Relaxed structures: amorphous SiO2/HfO2 with an oxide layer of 75% W and 25% Gd

Each slab has the added oxide between SiO2 below and HfO2 above. Learned potentials melted, quenched and relaxed it. DFT then relaxed only its middle, for up to 12 steps.

A slab (Gd2Hf24O117Si24W6), relaxed in r2SCAN:
173
Lattice="10.5 0 0 0 10.5 0 0 0 30" pbc="T T F"
O 4.976 3.59 5.103
O 7.311 4.863 5.154
O 5.118 6.359 5.163
O 6.064 8.851 5.215
O 5.819 0.955 5.304
O 8.28 0.032 5.435
O 8.697 2.614 5.409
O 0.345 1.408 5.481
O 3.318 1.573 5.581
Si 5.746 4.946 5.619
O 3.46 8.271 5.818
Si 6.719 10.214 5.84
Si 4.845 2.131 5.855
O 9.864 5.05 5.912
Si 5.002 7.804 5.893
Si 9.296 1.217 5.985
Si 8.514 4.124 5.966
Si 1.825 1.175 6.159
O 1.703 10.051 6.165
O 1.164 7.209 6.37
Si 2.095 8.552 6.645
Si 0.31 5.913 6.944
O 5.679 4.941 7.252
O 1.847 2.175 7.447
O 5.481 2.404 7.365
O 7.958 3.794 7.463
O 5.318 7.782 7.493
O 6.62 9.999 7.477
O 9.252 0.925 7.614
O 1.253 4.799 7.676
Si 6.4 3.652 7.936
O 9.771 6.56 7.969
O 2.117 8.838 8.243
Si 1.799 3.466 8.425
Si 5.643 9.071 8.426
O 8.858 8.914 8.643
O 4.357 10.012 8.744
Si 8.755 0.02 8.902
O 3.216 4.12 9.126
Si 9.159 7.409 9.16
Si 2.88 9.687 9.373
O 6.463 3.503 9.526
O 7.824 6.542 9.453
O 7.365 0.424 9.745
O 0.952 2.914 9.696
O 2.08 0.507 9.774
O 5.212 5.962 9.796
O 6.147 8.415 9.808
O 9.871 0.252 10.038
Si 3.96 5.014 10.287
Si 6.467 6.882 10.262
O 10.134 7.478 10.459
O 2.947 8.699 10.622
Si 1.586 1.771 10.692
Si 6.186 3.442 11.105
O 2.984 6.042 11.064
Si 6.941 0.556 11.332
O 2.864 2.318 11.429
O 4.73 4.088 11.42
O 6.037 1.899 11.604
Si 9.834 0.323 11.656
Si 2.913 7.528 11.719
O 6.883 6.704 11.823
O 0.524 1.382 11.888
O 5.999 9.887 11.912
O 7.354 4.146 11.951
Si 10.42 7.833 12.023
O 8.339 0.727 12.139
O 10.181 9.398 12.313
O 1.454 7.51 12.438
O 4.186 7.945 12.645
O 9.36 6.976 12.9
W 8.051 5.609 12.984
Si 4.986 9.311 13.062
Gd 3.705 2.136 13.301
O 9.377 4.407 13.591
O 4.001 10.463 13.587
O 1.719 2.922 14.161
O 6.063 8.862 14.253
O 7.182 5.819 14.427
O 9.729 1.956 14.631
O 4.447 3.77 14.697
W 0.107 3.434 14.754
O 0.789 5.512 14.894
O 3.508 6.303 14.964
O 1.606 8.436 15.277
W 1.956 6.674 15.6
O 8.285 9.233 15.75
O 3.817 1.464 15.947
W 6.046 8.892 16.103
O 4.292 8.733 16.259
W 4.261 3.177 16.355
Gd 2.563 10.095 16.381
O 0.241 3.507 16.587
O 6.195 10.472 16.939
O 0.294 10.344 17.007
O 5.865 3.52 17.083
O 10.01 7.446 17.129
O 6.589 7.457 17.065
W 9.408 9.132 17.106
O 2.847 3.89 17.205
O 2.064 6.494 17.428
Hf 1.05 3.423 18.438
O 8.137 9.479 18.421
O 2.479 9.323 18.524
O 2.242 1.674 18.589
O 7.451 1.948 18.839
O 4.916 1.878 18.867
O 10.274 1.908 18.923
O 0.027 5.235 18.918
O 7.489 5.298 18.853
O 4.916 5.374 18.886
Hf 0.83 7.075 18.932
Hf 6.197 6.942 19.046
O 5.298 8.876 18.993
Hf 6.26 0.29 19.079
O 10.432 8.91 19.102
Hf 6.274 3.63 19.154
Hf 0.994 0.214 19.265
O 2.432 3.812 19.989
O 2.459 7.07 20.113
Hf 3.668 8.948 20.227
Hf 3.517 1.92 20.279
Hf 8.947 5.277 20.329
O 7.681 7.338 20.3
Hf 8.823 1.953 20.369
Hf 3.623 5.39 20.393
Hf 8.836 8.959 20.418
O 7.611 0.097 20.59
O 2.403 0.163 20.683
O 4.892 0.181 20.729
O 7.648 3.638 20.672
O 10.148 0.195 20.84
O 4.889 3.621 20.801
O 10.119 3.619 20.849
O 4.913 7.119 20.797
O 10.162 7.059 20.77
O 3.74 1.891 22.45
O 8.991 1.887 22.449
O 3.742 5.383 22.445
O 8.989 5.388 22.445
O 3.739 8.9 22.442
O 8.988 8.899 22.441
O 1.015 1.889 22.648
O 6.265 1.885 22.639
O 1.012 5.386 22.642
O 6.263 5.382 22.645
O 1.012 8.89 22.638
O 6.262 8.885 22.642
Hf 5.146 0.136 22.93
Hf 10.396 0.139 22.933
Hf 5.147 3.632 22.936
Hf 10.399 3.635 22.936
Hf 5.152 7.134 22.932
Hf 10.4 7.139 22.929
Hf 2.483 1.887 24.036
Hf 7.73 1.883 24.031
Hf 2.485 5.386 24.027
Hf 7.735 5.383 24.03
Hf 2.483 8.89 24.026
Hf 7.735 8.887 24.027
O 3.773 0.139 24.404
O 9.022 0.135 24.406
O 3.774 3.637 24.408
O 9.022 3.638 24.404
O 3.776 7.139 24.397
O 9.027 7.14 24.398
O 1.331 0.136 24.46
O 6.579 0.136 24.456
O 1.334 3.64 24.462
O 6.582 3.631 24.46
O 1.337 7.138 24.45
O 6.588 7.134 24.456

A slab (Gd2Hf24O117Si24W6), relaxed in r2SCAN:
173
Lattice="10.5 0 0 0 10.5 0 0 0 31" pbc="T T F"
O 4.485 0.013 5.088
O 4.401 7.62 5.151
O 4.502 2.638 5.635
O 2.312 8.982 5.729
Si 3.951 9.093 5.687
O 3.802 5.15 5.83
Si 5.057 1.201 6.085
O 6.688 1.162 6.25
Si 4.222 6.594 6.432
O 2.048 3.235 6.463
Si 3.596 3.694 6.479
O 0.42 6.954 6.865
Si 1.615 8.083 6.938
O 8.996 0.065 7.137
O 10.227 4.294 7.088
O 5.656 6.439 7.174
O 4.698 9.013 7.151
O 2.917 7.122 7.346
O 8.428 6.353 7.364
Si 7.608 0.792 7.566
O 4.47 0.941 7.603
Si 0.862 3.185 7.563
Si 9.959 5.845 7.604
O 0.477 1.61 7.746
O 0.916 9.347 7.739
Si 10.395 0.1 8
O 4.059 3.789 8.026
Si 6.963 6.134 8.066
Si 5.059 10.08 8.299
O 8.03 2.126 8.438
O 6.933 4.547 8.357
O 6.671 10.283 8.465
O 1.39 3.783 8.99
O 10.264 5.859 9.18
Si 7.276 3.279 9.276
O 6.91 7.057 9.411
Si 4.359 3.248 9.548
O 9.855 10.371 9.527
O 4.319 9.579 9.594
O 5.856 2.637 9.698
Si 0.89 5.013 9.969
O 3.514 2.106 10.4
O 4.274 4.618 10.383
O 8.166 3.751 10.541
O 1.953 6.082 10.511
Si 9.314 0.288 11.002
Si 6.96 7.157 11.043
O 9.823 1.851 11.109
Si 4.447 9.087 11.104
O 0.154 4.389 11.267
O 7.774 0.18 11.426
O 3.078 8.335 11.414
Si 9.423 3.343 11.485
O 5.871 8.39 11.479
O 6.264 5.814 11.605
O 1.947 0.536 11.782
Si 3.383 1.225 11.761
Si 4.839 5.142 11.804
Si 2.434 6.9 11.839
O 8.367 7.261 11.762
O 4.536 0.017 11.924
O 10.165 9.957 12.134
O 3.737 6.136 12.396
O 5.064 3.908 12.807
O 1.184 7.11 12.843
Si 0.864 0.169 12.943
O 9.147 3.636 13.062
O 3.563 1.931 13.189
Gd 6.605 10.325 13.22
Gd 9.527 6.357 13.38
O 0.306 1.553 13.616
Si 3.976 3.329 13.85
O 2.669 4.278 13.956
O 1.516 9.709 14.073
O 7.886 1.371 14.249
O 7.615 8.766 14.27
W 9.339 2.311 14.586
O 3.162 7.624 14.613
O 10.005 8.031 14.713
O 5.641 5.83 14.923
W 1.483 7.97 14.863
O 1.001 5.979 15.176
O 4.864 0.242 15.258
O 4.646 3.227 15.311
Si 1.996 4.719 15.374
O 8.422 6.274 15.474
O 8.859 3.722 15.571
O 1.15 3.419 15.823
W 8.158 8.126 15.899
O 10.025 1.424 16.062
W 5.137 4.885 16.244
O 3.182 5.047 16.453
O 6.484 8.551 16.497
O 2.491 1.271 16.611
O 1.498 8.273 16.676
W 4.225 0.501 16.884
O 6.628 4.033 16.91
O 9.045 9.338 16.914
Hf 8.567 4.966 17.219
W 0.893 2.135 17.291
O 5.487 1.54 17.599
O 4.295 9.34 17.59
O 5.137 6.167 17.663
O 10.048 3.414 17.835
O 7.845 6.925 17.771
O 0.406 0.73 18.344
O 10.054 5.959 18.314
Hf 6.02 8.098 18.43
Hf 1.127 7.486 18.468
O 1.824 3 18.685
Hf 9.218 10.236 18.893
O 3.323 0.741 19.031
O 7.731 1.073 18.988
Hf 6.577 2.814 18.959
O 7.874 4.343 19.011
O 1.997 5.757 19.035
O 4.681 3.672 19.087
Hf 3.932 5.517 19.244
O 10.041 8.381 19.199
O 7.705 8.944 19.366
Hf 0.286 4.359 19.591
O 4.3 7.568 19.556
Hf 8.675 7.023 19.736
O 1.902 8.647 19.777
O 5.537 9.696 19.831
O 6.665 6.782 20.046
Hf 3.561 9.587 20.143
Hf 2.873 2.147 20.328
O 9.836 3.052 20.691
O 10.055 5.864 20.833
Hf 7.018 0.099 20.897
O 6.422 2.15 20.876
O 9.113 10.456 21.037
O 1.732 3.932 21.071
O 4.171 5.603 21.201
Hf 5.308 7.327 21.426
O 1.484 1.297 21.514
O 3.786 0.424 21.627
O 4.072 2.944 21.683
O 9.255 7.957 21.966
O 6.608 8.873 21.994
O 3.67 8.263 22.186
Hf 0.281 2.763 22.36
Hf 3.04 4.509 22.62
Hf 5.703 2.674 22.803
Hf 10.412 6.333 22.821
Hf 10.239 9.761 22.777
O 6.512 0.704 22.946
O 6.357 6.468 22.894
O 1.968 6.074 23.091
Hf 2.871 0.983 23.326
O 10.061 4.408 23.372
Hf 7.733 8.027 23.407
O 10.02 1.24 23.469
O 2.119 2.912 23.498
O 4.753 4.535 23.6
O 1.586 10.038 23.63
O 7.541 3.115 23.664
O 0.499 7.949 23.877
Hf 2.59 8.107 23.881
O 8.676 9.706 24.025
O 4.587 1.726 24.15
O 8.797 6.448 24.113
Hf 8.309 1.364 24.584
Hf 5.395 6.249 24.623
O 3.707 9.84 24.581
Hf 5.627 10.291 24.563
O 6.193 8.319 24.733
Hf 8.433 4.491 24.798
O 3.64 6.98 25.125
O 6.779 5.25 25.597
O 9.032 2.836 25.703
O 6.867 0.672 25.754

A slab (Gd2Hf24O117Si24W6), relaxed in r2SCAN:
173
Lattice="10.5 0 0 0 10.5 0 0 0 31" pbc="T T F"
O 0.985 2.749 5.489
O 1.237 5.369 5.616
O 4.037 5.784 5.687
O 2.299 7.861 5.841
O 2.121 0.061 5.863
O 10.129 0.573 5.864
O 9.185 4.072 6.072
Si 1.067 1.28 6.198
Si 0.334 4.105 6.186
O 6.572 4.59 6.175
Si 2.515 6.272 6.164
O 6.233 7.219 6.235
O 8.583 8.67 6.168
O 7.373 2.01 6.251
Si 5.492 5.781 6.501
Si 7.741 3.559 6.703
Si 1.964 9.177 6.738
O 6.373 9.893 6.708
Si 9.562 9.841 6.777
Si 7.108 8.425 6.867
Si 7.122 0.737 7.266
O 0.416 9.106 7.288
O 8.574 0.166 7.793
O 1.441 1.63 7.767
O 0.587 4.054 7.787
O 2.531 6.176 7.782
O 5.068 5.57 8.061
O 2.905 9.26 8.064
O 3.155 3.699 8.332
O 7.752 3.458 8.358
O 7.347 8.009 8.427
O 6.284 1.317 8.523
Si 1.657 3.068 8.504
Si 3.575 5.255 8.616
Si 6.742 2.636 9.397
Si 2.916 8.08 9.396
O 1.338 7.933 9.716
O 3.535 6.524 9.768
O 5.598 3.632 10.033
Si 7.822 8.093 9.965
O 1.531 2.795 10.072
O 9.368 8.531 10.173
O 3.65 8.984 10.533
O 6.882 9.244 10.612
O 7.373 2.007 10.724
Si 0.367 8.691 10.733
O 7.594 6.709 10.8
O 0.844 10.261 10.891
O 3.512 1.108 11.046
Si 2.57 2.427 11.271
O 3.461 3.76 11.494
Si 5.036 4.154 11.498
O 9.635 1.494 11.588
O 5.352 5.733 11.722
Si 3.7 10.109 11.668
Si 0.455 0.817 12.11
Si 8.123 1.569 12.071
Si 6.754 6.451 12.186
O 0.618 8.093 12.248
Si 6.596 9.464 12.19
O 1.578 1.939 12.446
O 5.126 10.076 12.425
O 7.605 0.142 12.684
O 5.692 3.392 12.76
O 6.646 7.956 12.857
O 2.719 9.727 12.946
O 8.126 2.741 13.17
O 7.441 5.344 13.177
Si 1.223 9.084 13.384
O 0.26 10.402 13.431
Si 7.022 3.825 13.601
O 1.563 8.578 14.843
O 0.261 3.727 15.068
O 6.775 3.489 15.166
O 5.44 6.05 15.168
Gd 3.432 9.983 15.545
O 5.219 1.003 15.571
O 9.96 6.964 15.757
O 9.306 1.707 16.185
O 2.903 4.192 16.236
W 6.164 2.24 16.417
O 4.863 8.543 16.371
W 10.086 3.297 16.582
W 0.469 8.084 16.593
O 9.958 9.61 16.555
O 2.13 6.858 16.73
W 5.468 6.867 16.684
O 2.831 1.292 16.884
O 8.578 4.263 17.043
O 2.068 9.441 17.133
O 7.152 6.825 17.324
O 7.267 1.417 17.521
O 5.117 3.202 17.454
W 2.374 5.221 17.489
O 0.608 4.737 17.66
O 4.404 5.896 17.844
Hf 9.265 0.467 17.946
O 0.448 2.221 18.003
W 2.211 0.447 18.333
O 0.182 7.653 18.351
Hf 8.273 5.531 18.603
O 8.162 9.551 18.656
O 0.536 10.257 18.938
O 3.656 10.133 19.017
O 2.792 4.448 19.212
Hf 4.868 4.077 19.414
O 6.567 5.14 19.427
O 9.337 4.349 19.809
O 9.298 1.586 19.864
O 2.149 1.734 19.872
O 5.481 2.352 19.981
O 8.876 6.905 20.027
O 2.426 7.351 19.961
Hf 0.309 2.925 20.077
O 5.771 7.835 20.153
Hf 0.573 8.376 20.264
Hf 7.669 8.672 20.351
Hf 3.906 8.617 20.573
O 9.528 9.421 21.112
O 4.543 4.925 21.193
O 1.949 9.557 21.151
O 7.142 10.398 21.18
O 0.614 4.424 21.493
Gd 2.448 5.717 21.523
Hf 5.758 1.333 21.619
Hf 9.406 5.631 21.638
O 4.321 10.33 21.559
Hf 8.999 0.783 21.671
Hf 2.505 0.893 21.717
Hf 6.058 6.188 21.662
O 0.471 1.781 21.913
O 7.584 5.005 21.947
O 0.44 7.135 21.904
O 7.566 2.138 22.197
O 3.943 2.236 22.206
O 4.096 7.396 22.154
O 7.497 7.613 22.171
O 2.284 0.949 23.772
O 5.793 0.953 23.769
O 9.294 0.952 23.765
O 2.282 6.201 23.773
O 5.791 6.206 23.769
O 9.289 6.205 23.776
O 2.287 3.473 23.971
O 5.79 3.477 23.962
O 9.288 3.48 23.963
O 2.297 8.726 23.968
O 5.796 8.729 23.96
O 9.299 8.727 23.968
Hf 0.536 2.359 24.255
Hf 4.04 2.362 24.257
Hf 7.541 2.361 24.25
Hf 0.546 7.61 24.262
Hf 4.046 7.612 24.255
Hf 7.546 7.612 24.256
Hf 2.288 4.944 25.357
Hf 5.791 4.946 25.351
Hf 9.288 4.945 25.357
Hf 2.297 10.195 25.357
Hf 5.799 10.194 25.352
Hf 9.299 10.198 25.352
O 0.54 0.984 25.726
O 4.042 0.986 25.725
O 7.55 0.986 25.72
O 0.54 6.234 25.733
O 4.038 6.236 25.723
O 7.537 6.238 25.729
O 0.534 3.793 25.783
O 4.042 3.797 25.782
O 7.538 3.795 25.779
O 0.55 9.042 25.789
O 4.052 9.045 25.783
O 7.545 9.045 25.781

A slab (Gd2Hf24O117Si24W6), relaxed in r2SCAN:
173
Lattice="10.5 0 0 0 10.5 0 0 0 30" pbc="T T F"
O 5.09 1.649 5.142
O 3.092 10.142 5.125
O 2.459 2.173 5.158
O 7.808 2.2 5.407
O 2.63 7.328 5.432
Si 3.602 1.123 5.627
O 10.441 2.784 5.722
O 6.095 4.151 5.669
O 2.141 4.635 5.815
O 9.418 0.23 5.886
Si 6.279 2.517 5.859
O 0.182 6.115 5.877
Si 3.26 8.761 5.975
Si 1.507 3.139 6.054
Si 9.194 1.832 6.184
Si 1.749 6.162 6.208
O 4.846 8.746 6.198
O 8.343 5.433 6.314
O 9.32 8.074 6.442
O 6.265 6.781 6.614
Si 6.777 5.261 6.659
O 7.219 9.412 6.737
Si 9.443 6.507 6.813
Si 8.832 9.543 6.838
Si 6.088 8.315 7.105
O 3.617 1.126 7.258
O 6.202 2.205 7.458
O 2.619 8.9 7.453
O 1.699 2.822 7.649
O 8.988 1.961 7.808
O 1.749 6.509 7.815
O 6.53 4.688 8.159
Si 3.077 2.262 8.285
O 9.324 9.931 8.337
O 4.138 3.494 8.385
O 9.465 6.393 8.445
Si 5.746 3.326 8.536
Si 2.61 7.685 8.527
O 5.972 8.357 8.737
O 3.969 6.852 8.841
Si 9.052 0.878 9.003
O 3.014 1.375 9.677
O 1.575 8.106 9.709
Si 4.873 7.939 9.786
O 7.74 0.56 9.915
Si 9.501 5.772 9.934
O 10.047 1.665 10.008
O 9.171 4.183 9.989
O 3.983 9.27 10.118
O 5.963 3.149 10.162
O 8.298 6.687 10.527
Si 3.186 0.114 10.708
O 0.373 5.807 10.826
Si 9.509 2.913 10.926
O 5.647 7.351 11.064
Si 1.167 8.589 11.202
O 1.752 10.094 11.251
Si 7.83 0.848 11.509
O 4.143 4.588 11.466
O 8.003 2.507 11.616
Si 7.099 6.836 11.568
O 10.094 8.637 11.669
W 5.646 3.92 11.887
O 3.963 0.578 12.025
O 6.878 5.282 12.001
O 6.533 0.196 12.176
O 10.445 2.918 12.219
O 1.78 7.465 12.225
O 9.174 0.467 12.324
Si 0.846 6.112 12.382
O 7.674 7.867 12.695
O 5.425 2.429 12.932
Si 5.23 0.786 12.99
Si 9.314 7.982 12.967
O 9.917 6.49 13.093
O 1.571 5.095 13.387
W 9.512 1.905 13.688
O 5.241 4.888 13.85
O 8.923 3.556 14.246
O 5.266 0.156 14.416
O 9.316 8.686 14.421
O 8.156 1.076 14.546
O 0.397 1.467 14.678
Gd 7.178 9.637 14.968
Hf 1.658 5.123 15.347
O 5.612 8.097 15.408
W 5.114 4.365 15.555
O 3.35 3.813 15.68
O 0.457 6.794 15.689
O 6.545 3.351 15.832
O 3.089 6.52 15.813
O 0.358 3.873 16.116
Hf 8.757 3.858 16.233
W 10.098 8.264 16.383
O 0.648 9.658 16.363
O 5.41 5.731 16.641
W 4.349 7.627 16.556
O 8.384 9.039 16.786
O 3.434 9.145 16.803
O 8.531 5.638 16.944
Gd 0.624 1.567 17.005
O 8.959 2.091 17.055
O 10.116 7.796 18.153
O 4.92 7.731 18.309
O 1.858 3.043 18.536
O 4.455 3.371 18.534
O 9.892 0.412 18.684
O 2.071 0.501 18.702
O 9.759 3.83 18.742
O 2.229 7.585 18.746
O 7.327 0.362 18.805
O 4.499 0.581 18.77
O 7.258 3.821 18.767
Hf 8.473 5.528 18.945
O 7.545 7.391 18.968
Hf 3.33 9.191 18.978
Hf 8.555 9.191 19.023
Hf 8.59 2.111 19.127
W 3.421 2.086 19.238
O 10.095 5.823 20.093
Hf 0.747 3.932 20.173
O 4.889 5.662 20.182
Hf 0.938 7.323 20.198
Hf 5.949 7.311 20.243
Hf 0.666 0.307 20.289
Hf 5.98 0.35 20.303
Hf 5.854 3.966 20.25
O 10.089 9.038 20.381
O 4.819 9.087 20.382
O 10.12 2.111 20.518
O 2.174 2.14 20.743
O 7.262 2.084 20.726
O 4.688 2.168 20.685
O 1.961 5.537 20.721
O 7.328 5.531 20.729
O 2.118 9.245 20.695
O 7.333 9.217 20.729
O 0.924 0.375 22.356
O 6.174 0.37 22.368
O 0.919 3.871 22.357
O 6.169 3.865 22.37
O 0.921 7.372 22.358
O 6.171 7.361 22.369
O 3.453 0.37 22.552
O 8.702 0.368 22.562
O 3.449 3.874 22.554
O 8.696 3.865 22.57
O 3.451 7.372 22.554
O 8.699 7.367 22.565
Hf 2.336 2.121 22.835
Hf 2.335 5.622 22.838
Hf 2.336 9.122 22.838
Hf 7.585 2.115 22.857
Hf 7.585 5.616 22.856
Hf 7.588 9.117 22.852
Hf 4.919 0.368 23.949
Hf 10.177 0.369 23.947
Hf 10.177 3.866 23.948
Hf 10.175 7.368 23.948
Hf 4.918 3.869 23.95
Hf 4.918 7.368 23.95
O 0.972 2.121 24.314
O 6.215 2.115 24.329
O 0.971 5.619 24.315
O 6.216 5.614 24.329
O 0.97 9.124 24.313
O 6.214 9.118 24.319
O 3.772 2.121 24.365
O 9.029 2.115 24.382
O 3.772 5.622 24.369
O 9.031 5.619 24.378
O 3.772 9.12 24.372
O 9.029 9.12 24.378

A slab (Gd2Hf24O117Si24W6), relaxed in r2SCAN:
173
Lattice="10.5 0 0 0 10.5 0 0 0 30" pbc="T T F"
O 4.387 8.602 5.008
O 2.157 7.042 5.148
O 7.006 9.18 5.173
O 1.742 9.541 5.226
O 4.971 0.527 5.418
O 9.665 8.575 5.436
Si 2.89 8.423 5.584
Si 5.517 9.542 5.725
O 10.315 5.756 5.828
O 5.868 2.868 5.863
O 2.182 4.626 5.888
O 7.888 6.806 5.932
O 10.125 0.453 5.956
O 8.047 4.34 6.032
Si 8.16 8.385 6.007
Si 0.329 9.527 6.046
Si 1.388 6 6.125
O 3.144 2.26 6.171
Si 4.702 1.822 6.329
O 0.4 2.81 6.346
Si 8.85 5.644 6.497
Si 1.938 3.24 6.651
Si 7.188 3.207 6.754
Si 9.874 1.693 6.928
O 8.286 2.009 6.91
O 3.113 8.473 7.201
O 5.635 9.435 7.338
O 8.072 8.752 7.601
O 0.643 9.047 7.584
O 1.496 6.551 7.657
O 4.987 1.571 7.922
O 8.966 5.626 8.12
Si 1.843 8.073 8.125
O 1.97 3.516 8.236
O 6.578 3.609 8.224
O 10.328 1.296 8.412
Si 6.776 9.222 8.465
Si 5.497 2.671 9.033
O 3.25 5.7 9.238
O 6.452 7.832 9.178
O 9.079 3.404 9.424
Si 2.814 4.164 9.46
O 6.855 10.353 9.531
O 4.21 3.393 9.611
Si 8.667 4.987 9.608
O 2.405 8.101 9.648
Si 9.832 2.007 9.802
O 7.159 5.503 10.116
Si 3.262 6.886 10.346
O 6.228 2.13 10.373
Si 6.375 6.884 10.435
O 8.724 1.147 10.614
Si 7.164 0.881 10.71
O 1.993 4.159 10.844
O 4.815 6.925 10.805
O 0.548 1.987 10.87
O 9.56 5.39 10.9
O 2.534 6.558 11.741
O 7.054 7.731 11.705
O 6.813 0.2 12.146
Si 2.088 5.082 12.194
Si 0.222 2.071 12.475
Si 9.625 4.902 12.491
O 9.604 3.236 12.622
O 2.274 9.913 12.586
O 0.664 5.221 12.893
W 6.617 9.018 12.953
O 10.32 0.59 13.051
O 3.123 4.349 13.201
O 1.586 2.225 13.4
O 8.528 5.593 13.394
O 5.003 8.769 13.44
W 1.304 10.236 13.949
Si 2.618 3.225 14.27
O 7.685 8.674 14.319
O 0.79 8.567 14.456
O 3.858 2.305 14.787
O 2.578 0.169 15.213
O 5.83 0.547 15.327
O 10.453 6.075 15.267
Gd 8.183 6.679 15.258
O 1.871 3.875 15.499
O 6.096 5.986 15.479
O 10.405 0.38 15.68
W 4.279 0.873 15.99
W 0.629 7.433 16.143
O 2.391 8.119 16.442
O 9.664 8.258 16.615
O 7.076 3.915 16.98
W 6.05 5.293 17.147
O 4.208 9.769 17.06
W 10.062 1.051 17.264
O 4.381 4.561 17.296
O 4.324 1.827 17.525
Gd 2.272 4.327 17.514
Si 3.553 8.384 17.526
O 8.323 1.408 17.572
O 0.779 2.347 17.631
O 7.606 6.538 17.567
O 1.005 6.374 17.679
O 4.58 7.156 17.711
O 10.499 10.492 18.653
O 2.974 8.405 19.123
O 6.052 5.533 19.282
O 6.128 0.4 19.395
O 2.616 3.062 19.439
O 9.65 5.43 19.402
O 2.716 0.512 19.475
O 6.125 2.903 19.464
O 2.666 5.768 19.548
O 9.641 7.976 19.482
Hf 7.716 1.694 19.564
Hf 7.925 6.757 19.558
Hf 4.462 1.572 19.666
O 9.653 2.522 19.668
Hf 0.748 6.645 19.729
O 6.239 8.044 19.651
Hf 1.073 1.65 19.808
Hf 4.485 6.84 19.784
O 8.176 0.086 20.74
Hf 2.735 9.533 20.916
Hf 6.278 9.514 20.931
Hf 9.594 4.121 20.959
Hf 6.141 4.221 20.977
Hf 2.697 4.312 21.04
Hf 9.73 9.322 20.97
O 0.858 0.088 21.12
O 7.857 5.339 21.088
O 4.472 0.088 21.171
O 0.847 5.279 21.215
O 4.469 5.371 21.258
O 1.042 8.043 21.289
O 0.999 2.821 21.449
O 4.38 2.818 21.375
O 7.83 2.811 21.398
O 4.308 8.087 21.397
O 7.996 8.124 21.45
O 2.676 3.977 23.064
O 6.178 3.973 23.063
O 9.676 3.976 23.062
O 2.683 9.222 23.059
O 6.178 9.226 23.061
O 9.684 9.227 23.058
O 2.679 1.449 23.25
O 6.175 1.448 23.254
O 9.677 1.451 23.256
O 2.677 6.697 23.26
O 6.181 6.695 23.251
O 9.673 6.699 23.257
Hf 0.928 2.566 23.543
Hf 4.426 2.568 23.545
Hf 7.925 2.566 23.545
Hf 0.926 7.813 23.542
Hf 4.43 7.814 23.543
Hf 7.926 7.816 23.542
Hf 2.674 5.228 24.65
Hf 6.177 5.229 24.647
Hf 9.672 5.228 24.648
Hf 2.68 10.478 24.641
Hf 6.176 10.48 24.645
Hf 9.678 10.478 24.643
O 0.924 3.932 25.018
O 4.424 3.936 25.02
O 7.925 3.936 25.018
O 0.931 9.182 25.014
O 4.431 9.185 25.016
O 7.931 9.189 25.01
O 0.931 1.124 25.066
O 4.425 1.129 25.072
O 7.925 1.129 25.072
O 0.921 6.374 25.072
O 4.43 6.377 25.07
O 7.923 6.38 25.077
